Relaxed point defects in Cu2ZnSnTeSe3 (P1)

Each is one defect in a periodic cell, named by the atoms that it adds and removes. Nearby atoms may have rearranged, and its site needn't be the most stable one. Unless it was free, the lattice is the bulk crystal's, which may come from another functional.

One Zn vacancy (Cu12Se18Sn6Te6Zn5, charge -2), relaxed in r2SCAN+rVV10:
47
Lattice="8.6663 2.8947 5.7506 8.6681 -2.8574 -5.7721 2.9149 8.6818 -5.7888" pbc="T T T"
Cu 11.503 3.006 -8.578
Zn 8.749 5.769 -8.644
Se 10.086 1.557 -7.257
Se 7.329 4.27 -7.27
Se 13.072 4.305 -7.277
Se 10.089 7.328 -7.295
Se 15.869 7.379 -7.316
Cu 8.631 8.625 -5.87
Cu 8.704 2.946 -5.765
Sn 5.864 5.841 -5.813
Sn 11.561 5.81 -5.753
Te 9.992 -1.469 -4.278
Se 7.379 1.519 -4.272
Te 4.204 4.27 -4.269
Te 15.763 4.316 -4.287
Se 7.367 7.278 -4.286
Se 13.146 7.321 -4.334
Se 18.916 7.327 -4.315
Se 12.988 1.647 -4.232
Te 10.21 4.149 -4.087
Cu 14.307 0.206 -2.89
Cu 8.655 5.763 -2.922
Zn 5.866 8.624 -2.858
Zn 11.646 8.602 -2.89
Zn 5.882 2.826 -2.848
Cu 14.364 5.884 -2.787
Cu 8.641 0.108 -2.744
Se 12.923 4.359 -1.654
Se 10.203 1.492 -1.617
Se 10.17 7.12 -1.561
Se 4.38 1.346 -1.534
Se 15.924 1.42 -1.53
Se 7.183 4.426 -1.502
Se 12.976 10.21 -1.547
Cu 11.401 0.009 -0.174
Cu 11.59 5.689 -0.184
Sn 8.751 2.884 -0.087
Sn 14.48 3.086 -0.111
Cu 5.673 5.642 -0.059
Sn 8.751 8.729 -0.084
Cu 11.503 11.522 -0.131
Sn 3.039 2.989 -0.001
Te 12.879 1.408 1.438
Se 10.222 4.411 1.428
Te 7.056 1.409 1.539
Cu 11.474 2.967 2.891
Zn 8.761 5.725 2.905

One Sn vacancy (Cu12Se18Sn5Te6Zn6, charge -4), relaxed in r2SCAN+rVV10:
47
Lattice="8.6663 2.8947 5.7506 8.6681 -2.8574 -5.7721 2.9149 8.6818 -5.7888" pbc="T T T"
Zn 14.345 5.831 -8.745
Zn 8.783 5.77 -8.642
Cu 11.385 2.966 -8.542
Se 15.88 7.333 -7.367
Se 13.082 4.235 -7.313
Se 7.317 4.275 -7.305
Se 10.073 7.365 -7.276
Se 10.208 1.473 -7.142
Cu 8.686 2.815 -5.944
Sn 11.64 5.825 -5.872
Cu 14.413 8.631 -5.947
Cu 8.697 -2.768 -5.776
Sn 5.854 5.856 -5.811
Sn 17.375 5.926 -5.782
Te 10.208 -1.255 -4.459
Se 12.993 1.414 -4.406
Se 7.364 1.552 -4.299
Te 15.746 4.239 -4.318
Te 10.011 4.295 -4.252
Se 7.336 7.317 -4.275
Se 13.128 7.322 -4.324
Se 18.956 7.376 -4.331
Te 4.235 4.297 -4.189
Cu 8.624 -0.026 -2.931
Cu 14.33 0.217 -2.887
Zn 11.792 2.776 -2.95
Cu 14.405 5.869 -2.867
Zn 11.639 8.662 -2.863
Cu 8.588 5.863 -2.826
Zn 5.78 2.641 -2.739
Zn 17.493 3.03 -2.735
Se 10.145 1.367 -1.588
Se 15.956 1.406 -1.541
Se 7.185 4.385 -1.529
Se 12.95 4.475 -1.499
Se 10.16 7.181 -1.502
Se 12.969 10.252 -1.527
Se 4.285 1.478 -1.354
Cu 5.633 -0.019 -0.129
Sn 14.548 2.987 -0.064
Cu 5.644 5.595 -0.062
Sn 8.784 2.966 -0.043
Cu 11.5 5.763 -0.039
Te 7.077 1.412 1.501
Te 12.851 1.407 1.469
Se 10.232 4.426 1.536
Cu 11.587 3.04 3.004

One Sn vacancy (Cu12Se18Sn5Te6Zn6, charge -2), relaxed in r2SCAN+rVV10:
47
Lattice="8.6663 2.8947 5.7506 8.6681 -2.8574 -5.7721 2.9149 8.6818 -5.7888" pbc="T T T"
Zn 8.784 5.778 -8.65
Cu 11.404 2.962 -8.546
Se 7.327 4.279 -7.301
Se 13.077 4.253 -7.339
Se 10.105 7.371 -7.304
Se 15.887 7.35 -7.35
Se 10.179 1.5 -7.147
Cu 8.672 2.811 -5.916
Sn 11.642 5.833 -5.864
Cu 14.413 8.631 -5.92
Sn 5.849 5.845 -5.823
Sn 17.386 5.89 -5.819
Te 10.172 -1.257 -4.475
Se 12.994 1.403 -4.36
Se 7.351 1.55 -4.29
Te 15.721 4.243 -4.315
Te 9.998 4.298 -4.26
Se 7.361 7.308 -4.308
Se 13.136 7.312 -4.321
Se 18.962 7.362 -4.329
Te 4.23 4.287 -4.201
Zn 5.754 8.706 -2.995
Cu 8.67 0.004 -2.918
Cu 14.355 0.228 -2.864
Zn 11.736 2.786 -2.921
Zn 11.638 8.644 -2.879
Zn 17.507 3.033 -2.782
Cu 8.577 5.857 -2.825
Cu 14.418 5.879 -2.845
Zn 5.756 2.636 -2.744
Se 10.144 1.386 -1.541
Se 15.976 1.427 -1.538
Se 7.155 4.393 -1.528
Se 12.949 4.473 -1.515
Se 10.167 7.152 -1.517
Se 12.98 10.25 -1.548
Se 4.268 1.493 -1.309
Cu 5.657 -0.018 -0.156
Sn 14.529 2.992 -0.061
Cu 5.617 5.6 -0.056
Sn 8.753 2.986 -0.027
Cu 11.502 5.746 -0.041
Te 7.067 1.404 1.507
Te 12.851 1.411 1.477
Se 10.245 4.412 1.537
Cu 11.616 3.049 3.021
Cu 8.667 2.918 5.719

One Sn vacancy (Cu12Se18Sn5Te6Zn6, charge -3, atomic moments summing to 0.8 μB), relaxed in r2SCAN+rVV10:
47
Lattice="8.6663 2.8947 5.7506 8.6681 -2.8574 -5.7721 2.9149 8.6818 -5.7888" pbc="T T T"
Zn 14.399 5.839 -8.756
Zn 8.777 5.775 -8.645
Cu 11.395 2.96 -8.544
Se 15.887 7.342 -7.355
Se 7.319 4.278 -7.303
Se 13.078 4.251 -7.332
Se 10.094 7.364 -7.295
Se 10.193 1.484 -7.145
Cu 8.679 2.818 -5.936
Sn 11.646 5.835 -5.865
Cu 14.413 8.637 -5.937
Cu 8.681 -2.815 -5.792
Sn 5.848 5.843 -5.811
Sn 17.383 5.903 -5.802
Te 10.183 -1.259 -4.461
Se 12.992 1.406 -4.371
Se 7.354 1.554 -4.298
Te 15.731 4.239 -4.318
Te 10.003 4.298 -4.259
Se 7.35 7.311 -4.299
Se 13.135 7.321 -4.322
Se 18.959 7.369 -4.325
Te 4.235 4.289 -4.192
Cu 8.639 -0.005 -2.926
Cu 14.352 0.224 -2.869
Zn 11.752 2.785 -2.927
Cu 14.41 5.873 -2.859
Zn 11.637 8.653 -2.872
Zn 17.504 3.032 -2.763
Cu 8.581 5.86 -2.826
Zn 5.769 2.634 -2.737
Se 10.139 1.383 -1.56
Se 15.971 1.422 -1.536
Se 7.17 4.387 -1.53
Se 12.948 4.473 -1.51
Se 10.163 7.166 -1.511
Se 12.981 10.242 -1.541
Se 4.276 1.487 -1.328
Cu 5.652 -0.02 -0.15
Sn 14.536 2.992 -0.061
Cu 5.626 5.594 -0.064
Sn 8.766 2.981 -0.031
Cu 11.502 5.757 -0.041
Te 7.073 1.408 1.501
Te 12.851 1.412 1.472
Se 10.242 4.417 1.534
Cu 11.605 3.047 3.015

One Sn vacancy (Cu12Se18Sn5Te6Zn6, charge -1, atomic moments summing to 0.8 μB), relaxed in r2SCAN+rVV10:
47
Lattice="8.6663 2.8947 5.7506 8.6681 -2.8574 -5.7721 2.9149 8.6818 -5.7888" pbc="T T T"
Zn 8.784 5.765 -8.63
Cu 11.421 2.966 -8.513
Se 13.092 4.283 -7.351
Se 7.317 4.272 -7.281
Se 10.134 7.381 -7.324
Se 15.885 7.366 -7.335
Se 10.158 1.487 -7.165
Cu 8.679 2.797 -5.918
Sn 11.658 5.845 -5.861
Cu 14.41 8.64 -5.908
Cu 8.669 -2.83 -5.761
Sn 5.841 5.837 -5.805
Sn 17.386 5.885 -5.82
Te 10.195 -1.227 -4.493
Se 13.021 1.412 -4.383
Se 7.333 1.562 -4.286
Te 15.713 4.25 -4.304
Te 10.001 4.298 -4.274
Se 7.37 7.305 -4.317
Se 13.142 7.316 -4.308
Se 18.958 7.349 -4.303
Te 4.211 4.287 -4.203
Zn 5.783 8.721 -3.018
Cu 8.675 0.036 -2.938
Cu 14.351 0.229 -2.867
Zn 11.742 2.787 -2.94
Zn 11.634 8.635 -2.875
Zn 17.472 2.993 -2.781
Cu 8.588 5.858 -2.831
Cu 14.415 5.88 -2.835
Zn 5.762 2.695 -2.735
Se 10.163 1.383 -1.555
Se 15.962 1.408 -1.515
Se 7.166 4.411 -1.525
Se 12.942 4.47 -1.519
Se 10.166 7.149 -1.514
Se 12.96 10.242 -1.517
Se 4.287 1.415 -1.37
Cu 5.685 -0.026 -0.167
Sn 14.514 2.996 -0.055
Cu 5.626 5.628 -0.064
Sn 8.75 2.969 -0.044
Cu 11.496 5.738 -0.046
Te 7.068 1.399 1.509
Te 12.849 1.411 1.504
Se 10.224 4.413 1.523
Cu 11.551 3.016 3.01

One interstitial Se atom (Cu12Se19Sn6Te6Zn6, charge -2), loosely relaxed in r2SCAN+rVV10:
49
Lattice="8.6663 2.8947 5.7506 8.6681 -2.8574 -5.7721 2.9149 8.6818 -5.7888" pbc="T T T"
Cu 11.45 3.032 -8.625
Zn 8.841 5.763 -8.611
Se 9.933 1.58 -7.441
Se 13.06 4.213 -7.264
Se 7.349 4.253 -7.311
Se 15.915 7.209 -7.209
Se 10.015 7.322 -7.126
Cu 8.661 2.836 -5.887
Sn 5.882 5.842 -5.86
Cu 14.38 8.541 -5.919
Sn 11.664 5.81 -5.801
Cu 8.48 8.669 -5.823
Sn 17.402 5.845 -5.569
Se 19.046 7.455 -4.353
Se 7.471 1.446 -4.335
Te 15.588 4.154 -4.322
Se 7.319 7.284 -4.262
Se 13.122 7.297 -4.271
Te 4.272 4.312 -4.225
Te 10.012 4.26 -4.237
Te 9.787 -1.715 -4.127
Se 11.806 -0.005 -4.103
Se 13.589 2.03 -3.79
Zn 5.901 2.63 -2.946
Zn 11.556 8.568 -2.875
Cu 8.623 5.874 -2.829
Cu 14.404 5.86 -2.804
Zn 5.831 8.569 -2.792
Cu 8.504 -0.01 -2.72
Cu 14.412 0.043 -2.674
Zn 11.697 3.002 -2.696
Se 4.384 1.196 -1.707
Se 13.016 10.146 -1.674
Se 7.231 4.312 -1.611
Se 16.055 1.331 -1.465
Se 10.188 1.351 -1.546
Se 10.11 7.182 -1.469
Se 12.976 4.602 -1.318
Sn 3.668 3.632 -0.72
Cu 5.6 5.412 -0.264
Cu 11.691 11.444 -0.263
Sn 8.726 2.873 -0.051
Sn 14.571 2.941 -0.081
Cu 11.429 5.847 0.011
Te 12.917 1.301 1.406
Se 10.173 4.394 1.446
Te 7.008 1.39 1.527
Cu 11.464 2.877 2.743
Zn 8.659 5.699 2.873

One interstitial Se atom (Cu12Se19Sn6Te6Zn6, charge -1, atomic moments summing to 0.8 μB), loosely relaxed in r2SCAN+rVV10:
49
Lattice="8.6663 2.8947 5.7506 8.6681 -2.8574 -5.7721 2.9149 8.6818 -5.7888" pbc="T T T"
Cu 11.446 3.035 -8.638
Zn 8.822 5.753 -8.62
Se 9.983 1.56 -7.43
Se 7.352 4.237 -7.319
Se 13.028 4.206 -7.243
Se 15.901 7.229 -7.229
Se 9.994 7.317 -7.141
Cu 8.7 2.842 -5.892
Sn 5.898 5.831 -5.855
Cu 14.391 8.569 -5.918
Sn 11.64 5.835 -5.781
Sn 17.395 5.838 -5.633
Se 19.004 7.421 -4.364
Se 7.486 1.451 -4.341
Te 15.619 4.147 -4.346
Se 7.327 7.299 -4.281
Se 13.14 7.298 -4.28
Te 4.268 4.317 -4.233
Te 10.012 4.26 -4.225
Te 9.753 -1.745 -4.097
Se 11.731 -0.016 -4.092
Se 13.595 1.969 -3.763
Zn 5.939 2.682 -2.975
Zn 11.585 8.576 -2.884
Cu 14.417 5.846 -2.832
Cu 8.609 5.878 -2.832
Zn 5.825 8.531 -2.788
Cu 8.486 -0.004 -2.71
Zn 11.69 2.985 -2.701
Cu 14.468 0.019 -2.645
Se 4.392 1.274 -1.715
Se 13.033 10.149 -1.652
Se 7.214 4.339 -1.594
Se 10.166 1.358 -1.533
Se 10.126 7.181 -1.492
Se 16.071 1.358 -1.45
Se 12.983 4.593 -1.344
Sn 3.631 3.601 -0.654
Cu 5.535 5.386 -0.219
Cu 11.658 11.422 -0.243
Cu 5.568 0.02 -0.067
Sn 14.567 2.959 -0.072
Sn 8.721 2.889 -0.046
Cu 11.446 5.846 -0.013
Te 12.912 1.331 1.424
Se 10.201 4.391 1.433
Te 7.024 1.38 1.518
Cu 11.475 2.901 2.778
Zn 8.692 5.675 2.851

One interstitial Te atom (Cu12Se18Sn6Te7Zn6, charge -2), loosely relaxed in r2SCAN+rVV10:
49
Lattice="8.6663 2.8947 5.7506 8.6681 -2.8574 -5.7721 2.9149 8.6818 -5.7888" pbc="T T T"
Se 10.372 4.538 -10.081
Cu 11.505 3.044 -8.605
Zn 8.838 5.773 -8.603
Se 9.919 1.608 -7.475
Se 7.351 4.261 -7.31
Se 13.092 4.211 -7.22
Se 15.948 7.175 -7.148
Se 9.961 7.345 -7.084
Cu 8.68 2.854 -5.89
Sn 5.879 5.859 -5.876
Cu 14.386 8.532 -5.917
Sn 11.657 5.831 -5.814
Sn 17.428 5.801 -5.534
Se 7.497 1.451 -4.353
Te 15.594 4.15 -4.305
Se 7.306 7.3 -4.265
Se 13.116 7.303 -4.271
Te 4.285 4.316 -4.247
Te 10.024 4.265 -4.237
Te 11.789 -0.076 -4.09
Te 9.609 -1.853 -4.037
Se 13.619 2.034 -3.775
Zn 5.946 2.654 -2.965
Zn 11.528 8.563 -2.897
Cu 8.615 5.879 -2.848
Cu 14.406 5.872 -2.807
Zn 5.839 8.583 -2.779
Cu 8.444 0.011 -2.69
Zn 11.711 3.009 -2.699
Cu 14.424 0.043 -2.615
Se 4.394 1.219 -1.769
Se 13.013 10.14 -1.711
Se 10.206 1.33 -1.571
Se 7.249 4.317 -1.609
Se 10.111 7.169 -1.477
Se 16.068 1.341 -1.448
Se 12.985 4.605 -1.321
Sn 3.672 3.681 -0.838
Cu 11.679 11.399 -0.301
Cu 5.638 5.402 -0.241
Sn 8.743 2.852 -0.055
Sn 14.574 2.947 -0.074
Cu 5.507 0.056 -0.028
Cu 11.435 5.846 0.001
Te 12.922 1.303 1.397
Se 10.172 4.406 1.435
Te 6.993 1.409 1.535
Cu 11.459 2.879 2.715
Zn 8.667 5.689 2.868

One interstitial Te atom (Cu12Se18Sn6Te7Zn6, charge -1, atomic moments summing to 0.8 μB), loosely relaxed in r2SCAN+rVV10:
49
Lattice="8.6663 2.8947 5.7506 8.6681 -2.8574 -5.7721 2.9149 8.6818 -5.7888" pbc="T T T"
Cu 11.491 3.005 -8.603
Zn 8.835 5.765 -8.608
Se 9.94 1.562 -7.447
Se 7.352 4.253 -7.318
Se 13.062 4.205 -7.214
Se 15.921 7.199 -7.17
Se 9.974 7.34 -7.111
Cu 8.703 2.857 -5.895
Sn 5.895 5.851 -5.866
Cu 14.391 8.561 -5.905
Sn 11.633 5.838 -5.787
Sn 17.431 5.807 -5.593
Se 7.512 1.436 -4.365
Te 15.621 4.156 -4.33
Se 7.324 7.315 -4.286
Se 13.126 7.3 -4.281
Se 19.019 7.395 -4.329
Te 4.289 4.307 -4.25
Te 10.007 4.26 -4.22
Te 11.731 -0.038 -4.079
Te 9.62 -1.869 -4.049
Se 13.619 2.028 -3.75
Zn 5.978 2.671 -2.999
Zn 11.568 8.571 -2.889
Cu 8.604 5.888 -2.841
Cu 14.417 5.867 -2.829
Zn 5.841 8.542 -2.781
Cu 8.47 0.007 -2.703
Zn 11.692 3.015 -2.679
Cu 14.414 0.036 -2.637
Se 4.405 1.273 -1.771
Se 13.034 10.143 -1.684
Se 7.235 4.33 -1.602
Se 10.173 1.357 -1.529
Se 10.126 7.172 -1.494
Se 16.06 1.337 -1.447
Se 12.993 4.612 -1.333
Sn 3.665 3.665 -0.811
Cu 11.64 11.374 -0.288
Cu 5.595 5.394 -0.214
Cu 5.532 0.067 -0.064
Sn 14.564 2.956 -0.075
Sn 8.724 2.881 -0.031
Cu 11.439 5.846 -0.011
Te 12.919 1.322 1.42
Se 10.191 4.406 1.435
Te 7.006 1.393 1.533
Cu 11.469 2.898 2.747
Zn 8.671 5.663 2.853

One interstitial Zn atom (Cu12Se18Sn6Te6Zn7, charge +1, atomic moments summing to 0.7 μB), loosely relaxed in r2SCAN+rVV10:
49
Lattice="8.6663 2.8947 5.7506 8.6681 -2.8574 -5.7721 2.9149 8.6818 -5.7888" pbc="T T T"
Zn 8.757 5.75 -8.659
Cu 11.486 2.979 -8.534
Se 10.012 7.439 -7.387
Se 10.048 1.452 -7.323
Se 7.369 4.281 -7.262
Se 13.061 4.355 -7.318
Se 15.848 7.352 -7.282
Cu 14.264 2.849 -5.863
Cu 8.791 2.915 -5.869
Zn 11.563 2.911 -5.856
Cu 8.633 8.62 -5.864
Sn 5.849 5.835 -5.832
Sn 11.691 6.167 -5.831
Se 13.03 1.474 -4.297
Se 7.44 1.613 -4.337
Te 15.684 4.299 -4.287
Se 7.396 7.27 -4.326
Se 18.896 7.28 -4.3
Te 9.882 -1.586 -4.183
Te 4.214 4.283 -4.246
Te 10.064 4.414 -4.214
Se 13.252 7.441 -4.189
Zn 5.997 8.673 -2.962
Cu 8.576 0.139 -2.858
Zn 5.903 2.834 -2.894
Cu 14.441 5.923 -2.777
Zn 11.649 8.677 -2.838
Cu 14.422 0.066 -2.747
Zn 11.667 2.872 -2.72
Cu 8.491 5.946 -2.691
Se 4.496 1.237 -1.638
Se 10.147 1.378 -1.539
Se 15.957 1.383 -1.5
Se 7.129 4.428 -1.485
Se 13.004 4.485 -1.491
Se 10.197 7.151 -1.535
Se 12.984 10.254 -1.529
Cu 11.477 -0.004 -0.12
Sn 2.943 2.635 -0.098
Cu 11.505 5.749 -0.099
Cu 11.477 11.441 -0.105
Sn 8.721 2.957 -0.045
Sn 14.563 3.011 -0.019
Sn 8.725 8.693 -0.043
Te 12.887 1.4 1.449
Te 7.069 1.392 1.508
Se 10.256 4.399 1.452
Zn 8.621 5.6 2.76
Cu 11.484 2.941 2.892

One interstitial Sn atom (Cu12Se18Sn7Te6Zn6, charge +2), loosely relaxed in r2SCAN+rVV10:
49
Lattice="8.6663 2.8947 5.7506 8.6681 -2.8574 -5.7721 2.9149 8.6818 -5.7888" pbc="T T T"
Cu 11.487 3.042 -8.591
Zn 8.696 5.657 -8.609
Se 10.051 1.597 -7.318
Se 7.263 4.219 -7.274
Se 13.02 4.359 -7.316
Se 9.923 7.363 -7.348
Se 15.774 7.247 -7.204
Sn 11.547 5.994 -5.911
Cu 8.717 2.925 -5.848
Sn 5.837 5.815 -5.801
Cu 8.554 8.628 -5.848
Cu 14.295 8.516 -5.706
Se 13.29 1.453 -4.491
Te 15.816 4.293 -4.258
Se 7.389 7.218 -4.296
Se 18.933 7.377 -4.296
Te 10.022 -1.452 -4.247
Se 7.448 1.689 -4.207
Te 4.18 4.29 -4.214
Te 10.187 4.263 -4.221
Se 13.031 7.27 -4.178
Zn 12.706 3.773 -3.701
Cu 8.437 -0.013 -2.924
Cu 14.356 5.81 -2.862
Zn 5.884 8.541 -2.923
Zn 5.838 2.886 -2.786
Cu 8.707 5.83 -2.847
Zn 11.607 8.686 -2.782
Cu 14.321 0.06 -2.666
Sn 12.314 1.639 -1.663
Se 4.378 1.359 -1.526
Se 15.956 1.398 -1.473
Se 7.213 4.489 -1.54
Se 10.158 7.168 -1.509
Se 12.989 10.231 -1.505
Se 9.726 1.142 -1.266
Se 13.047 4.576 -1.31
Cu 5.757 5.858 -0.184
Sn 2.916 2.959 -0.128
Cu 11.553 11.531 -0.096
Cu 11.404 5.782 -0.029
Sn 8.798 8.746 -0.001
Sn 8.548 3.001 0.096
Sn 14.703 3.054 0.108
Te 12.87 1.466 1.548
Se 10.201 4.388 1.493
Te 6.959 1.35 1.618
Cu 11.446 2.994 2.973
Zn 8.759 5.69 2.953

Se in place of one Cu atom (Cu11Se19Sn6Te6Zn6, charge +1), loosely relaxed in r2SCAN+rVV10:
48
Lattice="8.6663 2.8947 5.7506 8.6681 -2.8574 -5.7721 2.9149 8.6818 -5.7888" pbc="T T T"
Se 9.822 4.019 -8.995
Zn 8.665 6.008 -8.304
Cu 11.708 2.859 -8.18
Se 15.841 7.443 -7.489
Se 13.228 4.374 -7.257
Se 10.08 1.436 -7.155
Se 7.146 4.367 -7.18
Se 10.174 7.559 -7.215
Cu 8.553 2.87 -5.922
Sn 11.674 5.933 -5.856
Sn 5.697 5.959 -5.786
Se 19.151 7.6 -5.362
Te 9.852 -1.569 -4.36
Se 13.17 1.577 -4.377
Te 10.031 4.268 -4.393
Te 15.886 4.439 -4.378
Se 13.226 7.35 -4.374
Se 7.338 1.558 -4.296
Se 7.36 7.312 -4.331
Te 4.118 4.341 -4.219
Cu 8.626 5.802 -2.965
Zn 5.853 8.686 -2.998
Cu 8.691 0.142 -2.903
Cu 14.427 0.215 -2.887
Zn 5.849 2.889 -2.892
Zn 11.717 2.908 -2.919
Cu 14.445 5.918 -2.887
Zn 11.765 8.659 -2.93
Se 10.268 7.062 -1.757
Se 16.005 1.487 -1.657
Se 10.25 1.413 -1.596
Se 7.224 4.462 -1.572
Se 13.024 4.498 -1.565
Se 13.025 10.316 -1.646
Se 4.422 1.386 -1.544
Sn 8.786 8.723 -0.435
Cu 11.558 -0.01 -0.159
Cu 11.527 5.778 -0.166
Sn 8.783 2.969 -0.12
Sn 14.598 2.981 -0.148
Cu 5.822 5.765 -0.098
Cu 5.697 0.037 -0.031
Sn 2.966 2.832 0.047
Te 12.965 1.411 1.436
Se 10.296 4.421 1.392
Te 7.147 1.454 1.501
Cu 11.573 2.993 2.845
Zn 8.794 5.756 2.803

Te in place of one Cu atom (Cu11Se18Sn6Te7Zn6, charge +1), loosely relaxed in r2SCAN+rVV10:
48
Lattice="8.6663 2.8947 5.7506 8.6681 -2.8574 -5.7721 2.9149 8.6818 -5.7888" pbc="T T T"
Cu 11.499 3 -8.626
Zn 8.82 5.815 -8.631
Se 7.331 4.277 -7.381
Se 10.104 1.658 -7.296
Se 12.984 4.206 -7.254
Se 15.401 6.974 -7.26
Se 10.082 7.441 -7.242
Cu 8.611 2.911 -5.879
Sn 5.859 5.782 -5.911
Sn 17.386 5.94 -5.856
Sn 11.627 5.895 -5.818
Cu 3 8.519 -5.79
Se 7.338 7.228 -4.375
Se 13.078 1.418 -4.327
Se 7.366 1.622 -4.258
Te 4.188 4.284 -4.315
Te 9.994 4.31 -4.263
Te 15.766 4.289 -4.323
Se 18.944 7.341 -4.274
Se 13.118 7.358 -4.293
Te 9.969 -1.456 -4.184
Zn 5.67 8.314 -3.05
Zn 11.672 2.822 -2.929
Zn 5.825 2.869 -2.853
Cu 14.412 5.9 -2.909
Cu 8.577 0.162 -2.804
Cu 8.577 5.856 -2.843
Zn 11.618 8.593 -2.837
Te 14.682 -0.124 -1.86
Se 4.333 1.364 -1.586
Se 12.979 4.462 -1.622
Se 10.118 7.162 -1.554
Se 13.008 10.207 -1.607
Se 10.123 1.443 -1.516
Se 7.118 4.485 -1.531
Se 16.525 1.79 -1.305
Cu 11.524 5.746 -0.204
Cu 5.595 -0.009 -0.116
Cu 11.401 -0.038 -0.142
Sn 2.893 2.935 -0.08
Sn 8.694 3.06 -0.074
Sn 14.596 3.121 -0.104
Cu 5.633 5.654 -0.049
Te 12.967 1.385 1.34
Se 10.307 4.407 1.393
Te 7.016 1.395 1.536
Zn 8.945 5.931 2.689
Cu 11.514 2.91 2.819

Te in place of one Zn atom (Cu12Se18Sn6Te7Zn5, charge +1, atomic moments summing to 0.7 μB), loosely relaxed in r2SCAN+rVV10:
48
Lattice="8.6663 2.8947 5.7506 8.6681 -2.8574 -5.7721 2.9149 8.6818 -5.7888" pbc="T T T"
Zn 8.745 5.763 -8.682
Cu 11.459 3.054 -8.609
Se 10.046 1.584 -7.347
Se 7.351 4.32 -7.273
Se 13.03 4.34 -7.338
Se 10.012 7.323 -7.289
Se 15.838 7.357 -7.299
Cu 8.677 2.898 -5.867
Cu 8.576 8.613 -5.872
Cu 14.371 8.629 -5.867
Sn 5.863 5.863 -5.81
Sn 11.608 5.885 -5.819
Se 13.316 1.408 -4.528
Se 18.914 7.363 -4.356
Te 9.985 -1.491 -4.29
Se 7.392 1.593 -4.279
Te 10.059 4.268 -4.252
Te 15.766 4.329 -4.31
Se 7.374 7.279 -4.277
Se 13.122 7.321 -4.288
Te 4.208 4.326 -4.221
Cu 8.428 -0.038 -2.93
Cu 8.653 5.828 -2.86
Cu 14.51 6.019 -2.898
Zn 5.887 8.618 -2.875
Cu 14.379 0.087 -2.804
Zn 5.849 2.834 -2.849
Zn 11.654 8.617 -2.844
Te 12.034 2.474 -2.385
Se 15.955 1.412 -1.564
Se 12.99 10.218 -1.553
Se 4.382 1.336 -1.55
Se 7.19 4.431 -1.546
Se 10.169 7.157 -1.535
Se 9.823 1.111 -1.388
Se 13.178 4.757 -1.397
Cu 5.756 5.811 -0.215
Sn 2.902 2.922 -0.149
Cu 11.494 5.802 -0.058
Sn 8.751 8.757 -0.078
Sn 8.633 2.955 0.014
Sn 14.597 3.016 -0.023
Se 10.236 4.399 1.432
Te 7.042 1.328 1.549
Te 12.856 1.439 1.451
Cu 11.468 2.973 2.917
Zn 8.745 5.726 2.85
Cu 8.602 2.84 5.617

Cu in place of one Se atom (Cu13Se17Sn6Te6Zn6, charge -1), loosely relaxed in r2SCAN+rVV10:
48
Lattice="8.6663 2.8947 5.7506 8.6681 -2.8574 -5.7721 2.9149 8.6818 -5.7888" pbc="T T T"
Cu 11.389 2.98 -8.664
Zn 8.776 5.736 -8.586
Se 13.012 4.397 -7.557
Se 9.996 1.526 -7.384
Se 7.309 4.201 -7.289
Se 10.132 7.338 -7.267
Se 15.802 7.369 -7.309
Cu 8.7 2.851 -5.845
Sn 5.867 5.82 -5.846
Sn 11.669 5.825 -5.811
Cu 14.339 8.567 -5.814
Sn 17.177 5.761 -5.749
Cu 13.548 1.972 -4.523
Te 10.187 -1.293 -4.437
Se 7.464 7.22 -4.356
Se 18.827 7.309 -4.362
Se 7.43 1.503 -4.258
Te 10.311 4.032 -4.226
Te 15.339 3.952 -4.217
Te 4.22 4.289 -4.246
Se 13.037 7.344 -4.203
Zn 5.941 8.69 -3.057
Cu 8.821 5.727 -2.984
Zn 5.831 2.714 -2.886
Cu 8.69 0.005 -2.836
Zn 17.289 2.79 -2.801
Cu 14.285 5.837 -2.773
Zn 11.481 8.729 -2.844
Cu 14.032 0.493 -2.694
Zn 12.158 2.416 -2.639
Se 7.295 4.334 -1.708
Se 4.363 1.345 -1.537
Se 10.166 1.342 -1.471
Se 10.095 7.177 -1.519
Se 12.945 10.222 -1.517
Se 15.901 1.353 -1.374
Se 12.916 4.448 -1.331
Cu 5.907 5.91 -0.697
Cu 5.761 0.008 -0.073
Sn 3.304 3.337 -0.107
Sn 8.716 2.929 -0.032
Cu 11.399 5.794 -0.041
Cu 11.57 11.517 -0.015
Sn 14.512 2.984 0.07
Te 12.837 1.366 1.543
Se 10.154 4.423 1.505
Te 6.878 1.621 1.6
Cu 11.434 2.975 2.935

Cu in place of one Se atom (Cu13Se17Sn6Te6Zn6, charge -3), relaxed in r2SCAN+rVV10:
48
Lattice="8.6663 2.8947 5.7506 8.6681 -2.8574 -5.7721 2.9149 8.6818 -5.7888" pbc="T T T"
Se 10.36 4.773 -10.04
Cu 11.352 3.078 -8.701
Zn 8.83 5.834 -8.548
Se 13.035 4.405 -7.547
Se 10.003 1.553 -7.434
Se 7.329 4.225 -7.316
Se 10.145 7.414 -7.169
Se 15.927 7.138 -7.077
Sn 12.054 0.614 -5.856
Cu 8.725 2.859 -5.87
Sn 5.862 5.847 -5.877
Cu 8.824 -2.677 -5.785
Sn 11.714 5.829 -5.792
Cu 14.467 8.593 -5.843
Te 10.327 -1.182 -4.394
Se 7.445 7.238 -4.362
Se 7.447 1.531 -4.257
Cu 13.658 1.836 -4.304
Te 4.197 4.336 -4.255
Te 15.151 3.91 -4.241
Te 10.354 3.999 -4.238
Se 13.102 7.387 -4.231
Cu 8.825 5.713 -3.085
Zn 5.998 8.737 -2.957
Zn 5.838 2.759 -2.895
Zn 17.148 2.903 -2.876
Zn 11.506 8.724 -2.888
Cu 8.697 0.022 -2.818
Cu 14.249 5.856 -2.744
Zn 12.161 2.295 -2.547
Cu 13.861 0.377 -2.432
Se 7.288 4.381 -1.723
Se 10.185 7.119 -1.679
Se 4.367 1.406 -1.527
Se 12.93 10.264 -1.53
Se 10.135 1.36 -1.394
Se 15.9 1.376 -1.382
Se 12.903 4.444 -1.305
Cu 5.697 5.715 -0.635
Cu 11.393 5.82 -0.057
Cu 5.751 0.101 -0.011
Sn 8.647 2.956 0.001
Sn 14.532 3.002 0.062
Sn 8.879 8.463 0.35
Se 10.091 4.493 1.502
Te 12.841 1.433 1.584
Te 6.825 1.699 1.696
Cu 11.399 3.055 2.931
